Relaxed surfaces of Mg3Cu2 (P4132)

Miller indices refer to the conventional cell with roughly a = 6.8 Å. A slab's termination, or an adsorbate's site, needn't be the most stable one. Unless it was free, the lattice is the bulk crystal's, which may come from another functional.

A (111) slab (24 Cu and 36 Mg atoms), relaxed in LDA with the first 20 atoms held:
60
Lattice="9.5825 0 0 4.7913 8.2987 0 0 0 25.4581" pbc="T T F"
Mg 1.663 0 11.072
Mg 8.751 1.44 11.072
Mg 3.96 6.858 11.072
Mg 5.989 1.652 11.67
Mg 3.227 2.286 11.67
Mg 5.157 4.361 11.67
Cu 7.839 3.773 12.273
Cu 11.978 4.902 12.273
Cu 8.931 7.922 12.273
Cu 9.583 5.532 12.719
Mg 10.315 2.766 13.028
Mg 6.821 6.281 13.028
Mg 11.612 7.55 13.028
Cu 0 0 13.338
Cu 2.396 0.63 13.783
Cu 7.839 1.76 13.783
Cu 4.139 5.909 13.783
Mg 5.157 1.172 14.386
Mg 3.227 3.246 14.386
Mg 5.989 3.881 14.386
Mg 4.024 1.254 7.251
Mg 6.485 2.858 7.251
Mg 3.865 4.187 7.251
Mg 10.697 4.341 7.66
Mg 7.993 5.163 7.66
Mg 10.057 7.094 7.66
Cu 8.918 2.493 8.55
Cu 12.547 6.477 8.55
Cu 7.282 7.628 8.55
Cu 0 0 8.947
Mg 6.964 0.697 8.936
Mg 1.913 1.919 8.936
Mg 5.496 5.683 8.936
Cu 4.791 2.766 9.479
Cu 4.179 0.414 9.898
Cu 7.135 3.412 9.898
Cu 3.06 4.473 9.898
Mg 10.035 3.949 10.481
Mg 7.985 5.933 10.481
Mg 10.728 6.716 10.481
Mg 8.686 4.124 14.958
Mg 11.251 5.46 14.958
Mg 8.811 7.013 14.958
Mg 10.109 1.609 15.569
Mg 5.922 7.038 15.569
Mg 12.717 7.95 15.569
Cu 3.081 0.997 16.159
Cu 7.179 2.17 16.159
Cu 4.114 5.132 16.159
Cu 4.791 2.766 16.484
Cu 9.583 5.532 17.09
Mg 5.275 0.113 17.337
Mg 2.252 3.674 17.337
Mg 6.847 4.512 17.337
Cu 9.186 3.153 17.367
Cu 11.842 6.379 17.367
Cu 7.72 7.066 17.367
Mg 1.535 0.818 18.249
Mg 8.107 0.92 18.249
Mg 4.732 6.56 18.249

A (111) slab (24 Cu and 36 Mg atoms), relaxed in LDA with the first 20 atoms held:
60
Lattice="9.5825 0 0 4.7913 8.2987 0 0 0 25.4533" pbc="T T F"
Cu 7.839 3.773 11.072
Cu 11.978 4.902 11.072
Cu 8.931 7.922 11.072
Cu 9.583 5.532 11.518
Mg 10.315 2.766 11.827
Mg 6.821 6.281 11.827
Mg 11.612 7.55 11.827
Cu 0 0 12.137
Cu 2.396 0.63 12.582
Cu 7.839 1.76 12.582
Cu 4.139 5.909 12.582
Mg 5.157 1.172 13.185
Mg 3.227 3.246 13.185
Mg 5.989 3.881 13.185
Mg 8.751 4.092 13.783
Mg 11.246 5.532 13.783
Mg 8.751 6.973 13.783
Mg 9.949 1.595 14.381
Mg 5.989 7.184 14.381
Mg 12.81 7.819 14.381
Mg 6.71 0.912 7.52
Mg 2.226 2.031 7.52
Mg 5.437 5.355 7.52
Cu 9.036 2.27 7.618
Cu 12.681 6.691 7.618
Cu 7.03 7.637 7.618
Cu 0 0 7.824
Cu 4.791 2.766 8.321
Cu 4.088 0.431 8.715
Cu 7.166 3.325 8.715
Cu 3.12 4.543 8.715
Mg 10.14 3.938 9.187
Mg 7.923 5.847 9.187
Mg 10.685 6.813 9.187
Mg 1.672 0.116 9.964
Mg 8.646 1.39 9.964
Mg 4.056 6.793 9.964
Mg 5.92 1.569 10.39
Mg 3.19 2.387 10.39
Mg 5.263 4.342 10.39
Cu 3.037 1.034 14.99
Cu 7.168 2.113 14.99
Cu 4.169 5.152 14.99
Cu 4.791 2.766 15.426
Mg 11.602 3.539 15.783
Mg 6.847 4.78 15.783
Mg 10.299 8.278 15.783
Cu 9.583 5.532 16.009
Cu 8.901 3.093 16.448
Cu 12.036 6.162 16.448
Cu 7.811 7.342 16.448
Mg 8.001 0.435 17.166
Mg 1.168 1.153 17.166
Mg 5.206 6.711 17.166
Mg 3.904 1.319 17.709
Mg 6.488 2.722 17.709
Mg 3.982 4.258 17.709
Mg 10.472 4.085 18.33
Mg 7.884 5.486 18.33
Mg 10.392 7.026 18.33

A (110) slab (24 Cu and 36 Mg atoms), relaxed in LDA:
60
Lattice="6.7759 0 0 0 9.5825 0 0 0 28.6938" pbc="T T F"
Mg 1.864 9.026 7.258
Mg 4.242 3.574 7.674
Mg 4.869 0.538 7.955
Mg 3.627 6.598 7.971
Cu 2.281 1.736 8.555
Cu 6.277 5.396 8.607
Mg 6.566 2.664 8.954
Mg 1.964 4.508 9.018
Cu 1.235 7.182 9.116
Cu 0.478 0.078 9.219
Mg 5.512 7.66 9.724
Mg 3.068 9.186 9.916
Cu 4.564 4.842 10.134
Cu 3.905 2.425 10.163
Cu 5.512 0.67 10.802
Cu 2.964 6.586 10.793
Mg 0.333 5.677 11.147
Mg 1.39 1.582 11.162
Mg 0.848 8.405 11.54
Mg 5.935 3.151 11.847
Mg 2.559 4.095 11.875
Mg 4.3 8.379 12.388
Mg 3.748 1.577 12.811
Mg 4.775 5.625 12.815
Cu 6.347 0.66 13.167
Cu 2.177 6.556 13.154
Cu 1.275 2.406 13.772
Cu 0.476 4.791 13.765
Mg 6.453 7.575 14.029
Mg 2.094 9.184 14.017
Mg 5.482 2.795 14.677
Mg 3.065 4.403 14.665
Cu 3.864 7.187 14.929
Cu 4.663 9.572 14.922
Cu 2.959 1.735 15.527
Cu 5.565 5.422 15.54
Mg 0.36 0.819 15.883
Mg 1.387 6.353 15.878
Mg 0.912 3.599 16.306
Mg 5.947 7.883 16.819
Mg 2.547 8.827 16.846
Mg 4.236 3.573 17.154
Mg 4.778 0.813 17.532
Mg 3.721 6.301 17.547
Cu 2.124 1.725 17.891
Cu 6.352 5.392 17.901
Cu 0.517 9.553 18.531
Cu 1.176 7.137 18.56
Mg 6.456 2.793 18.777
Mg 2.124 4.318 18.97
Cu 3.866 2.317 19.475
Cu 4.623 4.796 19.578
Mg 5.352 7.47 19.676
Mg 3.178 9.314 19.74
Cu 5.669 0.66 20.139
Cu 2.889 6.582 20.087
Mg 1.481 1.858 20.738
Mg 0.239 5.38 20.722
Mg 0.854 8.404 21.02
Mg 5.252 2.953 21.436

A (210) slab (32 Cu and 48 Mg atoms), relaxed in LDA:
80
Lattice="6.7759 0 0 0 15.1513 0 0 0 26.1467" pbc="T T F"
Mg 6.033 11.658 7.094
Mg 1.914 2.891 7.242
Mg 3.616 0.184 7.318
Mg 2.084 12.851 7.589
Cu 6.498 14.185 7.577
Mg 0.473 6.777 7.934
Mg 4.927 3.853 8.224
Cu 5.627 9.094 8.213
Mg 1.557 9.539 8.373
Cu 3.928 10.881 8.362
Cu 1.323 0.615 8.512
Mg 4.1 6.781 8.536
Cu 4.608 13.214 8.731
Mg 5.584 0.928 9.134
Cu 2.141 4.8 9.093
Cu 0.496 2.965 9.324
Mg 3.113 2.315 9.842
Mg 6.195 10.938 9.903
Cu 2.953 14.59 9.919
Mg 0.341 13.689 10.016
Mg 6.277 5.461 10.225
Mg 2.43 11.802 10.244
Cu 6.365 8.188 10.319
Mg 3.796 9.178 10.306
Mg 2.022 6.981 10.606
Cu 3.8 4.803 10.932
Cu 5.52 2.962 11.022
Mg 0.893 1.012 11.148
Cu 1.286 9.624 11.445
Mg 4.741 12.966 11.461
Mg 1.376 3.741 11.638
Cu 4.64 7.027 11.733
Mg 4.34 0.635 11.888
Cu 2.179 13.798 12.141
Cu 0.498 11.922 12.202
Mg 5.513 9.755 12.433
Mg 0.347 7.487 12.94
Cu 2.959 8.463 12.878
Mg 5.941 4.832 12.963
Mg 3.081 11.276 12.971
Mg 3.735 3.119 13.207
Mg 2.553 5.774 13.184
Mg 6.469 14.481 13.176
Cu 6.347 2.143 13.269
Mg 2.125 0.851 13.714
Cu 3.886 13.835 13.944
Cu 5.567 11.96 14.006
Mg 0.952 9.971 14.258
Cu 1.252 3.579 14.413
Mg 4.764 6.865 14.509
Cu 4.674 0.982 14.702
Mg 1.353 12.792 14.686
Mg 4.281 9.594 14.999
Cu 2.132 7.644 15.125
Cu 0.412 5.803 15.215
Mg 5.41 3.625 15.541
Mg 0.408 1.428 15.84
Cu 2.977 2.418 15.827
Mg 2.889 5.144 15.921
Mg 5.818 13.955 15.902
Mg 3.728 12.068 16.131
Cu 6.341 11.167 16.228
Mg 2.807 14.819 16.243
Mg 6.501 8.291 16.305
Cu 3.884 7.641 16.823
Mg 2.196 9.678 17.013
Cu 5.529 5.806 17.053
Cu 1.22 12.544 17.415
Mg 0.712 3.825 17.611
Cu 4.711 9.991 17.635
Mg 4.945 1.067 17.774
Cu 0.54 14.876 17.784
Cu 2.239 1.512 17.934
Mg 1.539 6.753 17.923
Mg 3.861 3.829 18.213
Cu 3.11 11.572 18.57
Mg 5.472 12.906 18.558
Mg 0.228 10.422 18.829
Mg 5.302 7.714 18.904
Mg 2.645 14.099 19.053

A (221) slab (40 Cu and 60 Mg atoms), relaxed in LDA with the first 31 atoms held:
100
Lattice="9.5825 0 0 4.7913 14.3738 0 0 0 25.4844" pbc="T T F"
Mg 2.029 1.386 10.721
Cu 2.396 4.139 10.727
Mg 5.989 10.935 10.674
Cu 7.839 13.141 10.677
Mg 8.751 7.797 10.94
Mg 5.157 4.824 11.159
Cu 8.931 1.233 11.549
Mg 10.315 12.377 11.677
Cu 4.139 9.148 11.806
Mg 9.949 5.557 12.195
Mg 3.96 2.584 12.415
Cu 7.187 6.242 12.628
Mg 6.821 8.995 12.634
Cu 9.583 9.8 12.728
Cu 7.839 11.614 12.678
Mg 5.989 13.819 12.681
Mg 6.454 1.198 12.807
Mg 8.019 3.56 12.76
Mg 1.198 2.95 12.932
Cu 3.048 5.155 12.935
Cu 4.791 6.97 12.885
Mg 12.81 13.209 12.853
Mg 11.612 7.774 12.979
Cu 11.978 10.528 12.985
Mg 8.751 14.186 13.199
Mg 5.157 11.213 13.418
Cu 8.931 7.622 13.807
Mg 5.524 4.392 13.936
Cu 8.931 1.162 14.065
Mg 9.949 11.945 14.454
Mg 3.96 8.972 14.673
Mg 5.461 13.208 6.989
Mg 4.799 7.473 7.586
Mg 11.857 10.431 7.766
Cu 9.176 10.726 7.802
Mg 5.855 1.334 8.042
Mg 8.505 4.042 7.988
Mg 3.14 5.207 8.149
Mg 6.935 9.406 8.106
Mg 3.081 0.23 8.339
Mg 1.613 2.884 8.346
Mg 5.877 4.761 8.345
Cu 12.758 13.053 8.341
Cu 11.874 7.797 8.434
Cu 4.847 11.232 8.394
Cu 9.543 8.511 8.549
Cu 7.251 12.02 8.547
Mg 8.802 1.23 8.598
Cu 7.69 6.806 8.557
Mg 10.157 12.857 8.776
Mg 10.169 5.95 9.194
Cu 4.081 9.191 9.368
Cu 4.105 2.798 9.504
Mg 5.246 13.518 9.907
Mg 6.848 2.619 10.304
Mg 8.697 10.58 10.27
Cu 7.792 5.229 10.431
Mg 5.935 7.507 10.36
Cu 11.986 14.223 10.364
Cu 9.558 3.407 10.5
Mg 11.22 9.253 10.546
Mg 12.799 11.539 10.488
Cu 4.792 0.613 10.591
Mg 3.142 6.753 10.64
Mg 2.046 1.002 14.918
Cu 3.09 3.605 14.891
Cu 7.168 12.635 14.889
Cu 4.801 1.764 15.009
Mg 10.781 5.967 14.961
Mg 7.932 10.023 14.969
Mg 8.046 5.223 15.095
Mg 6.448 7.508 15.07
Cu 4.764 13.363 15.11
Cu 7.189 2.535 15.225
Cu 12.588 11.553 15.179
Mg 3.924 6.203 15.315
Mg 10.728 9.268 15.253
Mg 11.64 14.152 15.306
Mg 10.156 3.307 15.852
Cu 8.905 13.954 16.107
Cu 8.894 7.551 16.271
Mg 5.386 10.837 16.419
Mg 5.344 3.912 16.831
Mg 8.821 1.18 16.96
Cu 2.512 4.81 16.972
Cu 4.773 8.288 17.054
Cu 12.493 9.986 17.056
Cu 7.934 3.748 17.184
Cu 9.68 5.474 17.219
Cu 7.103 8.98 17.173
Mg 3.04 2.204 17.3
Mg 10.68 12.024 17.267
Mg 6.412 13.882 17.27
Mg 11.77 7.396 17.509
Mg 7.943 11.569 17.459
Mg 5.835 1.074 17.558
Mg 13.305 12.751 17.634
Cu 4.421 6.072 17.781
Mg 7.074 6.342 17.831
Mg 9.606 9.304 18.021

A (310) slab (40 Cu and 60 Mg atoms), relaxed in LDA:
100
Lattice="6.7759 0 0 0 21.4272 0 0 0 24.9387" pbc="T T F"
Mg 5.979 10.792 7.496
Cu 1.207 21.342 7.453
Mg 4.947 3.181 7.572
Mg 0.343 5.954 7.628
Mg 5.357 21.374 7.722
Mg 6.442 15.89 7.784
Mg 3.803 14.203 8.132
Mg 0.463 18.913 8.126
Mg 3.985 5.941 8.245
Mg 2.013 11.885 8.217
Mg 2.454 16.918 8.203
Cu 0.407 2.041 8.342
Cu 5.607 8.149 8.285
Cu 6.418 13.251 8.327
Mg 1.531 8.554 8.507
Cu 2.925 19.99 8.472
Cu 1.976 3.907 8.575
Mg 2.996 1.379 8.674
Cu 3.872 9.832 8.652
Cu 4.628 12.001 9.445
Cu 1.397 14.595 9.363
Mg 4.795 18.021 9.499
Mg 6.222 4.416 9.772
Mg 0.697 21.215 9.846
Cu 5.438 1.793 10.054
Mg 6.19 9.738 10.224
Cu 0.529 16.861 10.246
Cu 3.735 3.618 10.252
Mg 1.951 5.834 10.325
Cu 6.313 7.031 10.301
Mg 5.538 14.735 10.262
Mg 3.787 7.965 10.414
Cu 2.201 18.717 10.404
Mg 4.32 20.761 10.504
Mg 2.463 10.523 10.717
Mg 0.374 12.392 10.722
Cu 2.984 13.295 10.71
Mg 1.298 2.403 10.767
Mg 3.133 16.157 10.934
Cu 4.572 5.649 11.485
Mg 6.424 19.209 11.548
Cu 1.258 8.254 11.603
Cu 6.302 0.592 12.103
Mg 4.787 11.473 12.11
Mg 0.973 14.736 12.109
Cu 5.597 16.671 12.087
Mg 3.674 1.567 12.209
Cu 3.89 18.525 12.236
Mg 5.885 3.303 12.319
Mg 2.085 20.636 12.313
Mg 2.497 4.196 12.619
Mg 5.473 8.291 12.626
Mg 0.286 5.932 12.73
Cu 0.502 10.402 12.703
Cu 2.914 6.908 12.836
Mg 4.361 14.191 12.83
Mg 1.399 17.454 12.829
Cu 2.209 12.255 12.851
Cu 4.646 20.673 13.336
Mg 3.036 9.718 13.391
Cu 1.184 1.851 13.454
Mg 6.521 12.77 14.004
Mg 4.686 5.097 14.172
Cu 6.372 15.632 14.229
Mg 3.762 16.535 14.217
Mg 5.851 18.404 14.222
Mg 0.932 8.166 14.435
Cu 5.589 10.21 14.535
Mg 0.399 20.961 14.525
Cu 2.925 0.468 14.638
Mg 5.339 1.665 14.613
Cu 0.347 3.881 14.687
Cu 3.917 12.066 14.693
Mg 2.15 14.191 14.676
Mg 2.802 19.189 14.715
Cu 2.05 5.707 14.885
Mg 4.085 7.712 15.093
Mg 2.834 3.084 15.167
Mg 1.407 10.905 15.44
Cu 1.24 16.925 15.494
Cu 4.785 14.332 15.576
Mg 6.384 6.12 16.264
Cu 0.484 19.095 16.286
Cu 5.364 3.593 16.364
Mg 4.919 20.372 16.432
Cu 6.313 8.937 16.466
Cu 3.795 5.459 16.596
Cu 3.03 15.676 16.612
Mg 0.597 1.558 16.694
Mg 5.842 12.008 16.736
Mg 5.401 17.041 16.721
Cu 2.219 20.777 16.653
Mg 3.85 10.013 16.813
Mg 0.415 14.723 16.807
Mg 1.969 7.553 17.216
Mg 3.054 13.037 17.154
Mg 3.731 1.545 17.311
Mg 1.559 4.318 17.367
Mg 2.591 18.135 17.442
Cu 4.595 7.584 17.486

A (100) slab (16 Cu and 24 Mg atoms), relaxed in LDA:
40
Lattice="6.7759 0 0 0 6.7759 0 0 0 27.2135" pbc="T T F"
Mg 6.672 2.423 7.193
Mg 4.721 0.447 7.682
Cu 2.226 1.325 7.683
Mg 2.219 5.367 7.919
Cu 3.886 2.959 8.276
Mg 5.962 4.786 8.747
Cu 0.415 0.435 9.028
Mg 1.384 3.079 9.515
Cu 5.557 2.15 9.829
Mg 3.047 0.648 9.947
Mg 3.72 4.344 10.507
Cu 1.218 5.525 10.706
Mg 5.46 6.444 11.102
Cu 6.311 3.841 11.477
Mg 0.876 1.339 11.622
Mg 4.199 2.044 12.213
Cu 2.933 6.318 12.391
Mg 2.033 3.733 12.768
Cu 4.625 4.633 13.145
Mg 0.347 5.918 13.309
Mg 6.429 2.53 13.905
Cu 2.151 1.245 14.069
Mg 4.743 0.345 14.446
Cu 3.843 2.93 14.823
Mg 2.577 5.432 15
Mg 5.9 4.727 15.591
Cu 0.465 0.453 15.737
Mg 1.316 3.056 16.111
Cu 5.558 2.137 16.507
Mg 3.056 0.956 16.707
Mg 3.729 4.036 17.267
Cu 1.219 5.538 17.384
Mg 5.392 6.466 17.698
Cu 6.361 3.822 18.186
Mg 0.814 1.398 18.467
Cu 2.89 6.347 18.938
Mg 4.557 1.979 19.294
Mg 2.055 3.835 19.532
Cu 4.549 4.713 19.53
Mg 0.104 5.81 20.02

A (211) slab (32 Cu and 48 Mg atoms), relaxed in LDA:
80
Lattice="9.5825 0 0 0 11.7361 0 0 0 25.2704" pbc="T T F"
Mg 7.351 3.358 7.065
Mg 8.001 10.053 7.23
Mg 1.168 11.039 7.444
Cu 8.912 1.301 7.74
Mg 5.024 7.801 7.794
Mg 4.183 10.583 7.983
Cu 0.046 3.716 8.083
Mg 0.581 6.522 8.068
Cu 7.693 7.644 8.441
Mg 6.478 0.637 8.482
Cu 2.383 8.701 8.591
Cu 2.338 4.119 8.66
Mg 3.816 1.772 8.773
Cu 7.846 5.259 8.911
Mg 5.225 4.436 9.008
Cu 0.022 9.047 9.14
Cu 8.945 11.44 9.548
Mg 1.175 1.863 9.55
Mg 3.126 6.369 9.696
Mg 6.661 9.73 9.652
Mg 7.98 2.575 9.829
Mg 2.136 10.919 10.044
Mg 5.92 6.937 10.332
Cu 4.127 9.035 10.317
Mg 0.412 4.511 10.463
Cu 4.78 11.49 10.6
Mg 8.791 6.978 10.763
Cu 3.072 3.653 10.876
Cu 7.173 0.215 11.236
Mg 5.445 2.467 11.155
Cu 7.188 4.715 11.255
Mg 1.682 8.348 11.277
Cu 3.026 1.259 11.62
Mg 8.714 9.681 11.719
Cu 4.794 5.12 11.92
Mg 0.399 0.451 12.021
Mg 2.141 5.764 12.345
Cu 4.161 7.547 12.31
Mg 5.96 9.667 12.421
Mg 3.196 10.323 12.593
Mg 7.987 2.391 12.678
Mg 1.168 3.047 12.85
Mg 6.932 6.95 12.925
Cu 8.953 5.167 12.961
Mg 5.19 0.527 13.25
Cu 0.003 7.594 13.351
Mg 3.922 3.033 13.551
Cu 7.817 11.455 13.65
Cu 2.381 0.763 14.034
Mg 6.473 4.366 13.993
Cu 2.397 8 14.015
Mg 0.654 10.247 14.116
Cu 7.864 9.061 14.394
Mg 4 5.737 14.508
Cu 9.571 1.224 14.671
Mg 5.204 8.203 14.807
Mg 1.129 5.777 14.938
Cu 8.918 3.679 14.953
Mg 6.927 1.795 15.226
Mg 3.189 10.139 15.441
Mg 1.869 2.984 15.619
Mg 7.917 6.345 15.575
Cu 4.153 1.274 15.722
Mg 5.967 10.851 15.72
Cu 4.813 3.667 16.131
Mg 0.433 8.278 16.262
Cu 3.055 7.455 16.359
Mg 8.607 10.942 16.497
Cu 7.129 8.595 16.61
Cu 7.174 4.013 16.679
Mg 1.687 0.341 16.789
Cu 2.902 5.07 16.829
Mg 5.372 6.193 17.202
Cu 4.838 8.998 17.188
Mg 8.974 2.131 17.288
Mg 0.233 4.914 17.476
Cu 4.12 11.413 17.531
Mg 5.959 1.675 17.826
Mg 3.21 2.662 18.041
Mg 2.559 9.356 18.206
